Relaxed structures: SrH2S2

In SrH2S2, every H atom was replaced by Li or K. Each began in the structure of SrH2S2, and the atoms and the lattice relaxed within its symmetry.

SrH2S2 (P-3m1), relaxed in rev-vdW-DF2 (Quantum ESPRESSO):
{"group": "P-3m1", "cell": {"a": 4.624, "c": 5.833}, "sites": [["H", "2d", "1/3", "2/3", 0.4674], ["S", "2d", "1/3", "2/3", 0.235], ["Sr", "1a", 0, 0, 0]]}

SrH2S2 (P-3m1), relaxed in vdW-DF3-opt2 (Quantum ESPRESSO):
{"group": "P-3m1", "cell": {"a": 4.616, "c": 5.802}, "sites": [["H", "2d", "1/3", "2/3", 0.47], ["S", "2d", "1/3", "2/3", 0.2358], ["Sr", "1a", 0, 0, 0]]}

SrLi2S2 (P-3m1), relaxed in r2SCAN+rVV10 (VASP):
{"group": "P-3m1", "cell": {"a": 4.126, "c": 6.834}, "sites": [["Li", "2d", "1/3", "2/3", 0.6178], ["S", "2d", "1/3", "2/3", 0.2618], ["Sr", "1a", 0, 0, 0]]}

SrLi2S2 (P-3m1), relaxed in rev-vdW-DF2 (Quantum ESPRESSO):
{"group": "P-3m1", "cell": {"a": 4.134, "c": 6.835}, "sites": [["Li", "2d", "1/3", "2/3", 0.6191], ["S", "2d", "1/3", "2/3", 0.2604], ["Sr", "1a", 0, 0, 0]]}

SrLi2S2 (P-3m1), relaxed in LDA (ABINIT):
{"group": "P-3m1", "cell": {"a": 4.052, "c": 6.699}, "sites": [["Li", "2d", "1/3", "2/3", 0.6192], ["S", "2d", "1/3", "2/3", 0.2612], ["Sr", "1a", 0, 0, 0]]}

SrLi2S2 (P-3m1), relaxed in vdW-DF3-opt2 (Quantum ESPRESSO):
{"group": "P-3m1", "cell": {"a": 4.123, "c": 6.818}, "sites": [["Li", "2d", "1/3", "2/3", 0.6185], ["S", "2d", "1/3", "2/3", 0.2608], ["Sr", "1a", 0, 0, 0]]}

SrK2S2 (P-3m1), relaxed in r2SCAN+rVV10 (VASP):
{"group": "P-3m1", "cell": {"a": 4.668, "c": 7.883}, "sites": [["K", "2d", "1/3", "2/3", 0.6303], ["S", "2d", "1/3", "2/3", 0.2024], ["Sr", "1a", 0, 0, 0]]}

SrK2S2 (P-3m1), relaxed in rev-vdW-DF2 (Quantum ESPRESSO):
{"group": "P-3m1", "cell": {"a": 4.668, "c": 7.903}, "sites": [["K", "2d", "1/3", "2/3", 0.6331], ["S", "2d", "1/3", "2/3", 0.2009], ["Sr", "1a", 0, 0, 0]]}

SrK2S2 (P-3m1), relaxed in LDA (ABINIT):
{"group": "P-3m1", "cell": {"a": 4.572, "c": 7.695}, "sites": [["K", "2d", "1/3", "2/3", 0.6307], ["S", "2d", "1/3", "2/3", 0.2017], ["Sr", "1a", 0, 0, 0]]}

SrK2S2 (P-3m1), relaxed in vdW-DF3-opt2 (Quantum ESPRESSO):
{"group": "P-3m1", "cell": {"a": 4.651, "c": 7.841}, "sites": [["K", "2d", "1/3", "2/3", 0.632], ["S", "2d", "1/3", "2/3", 0.2014], ["Sr", "1a", 0, 0, 0]]}
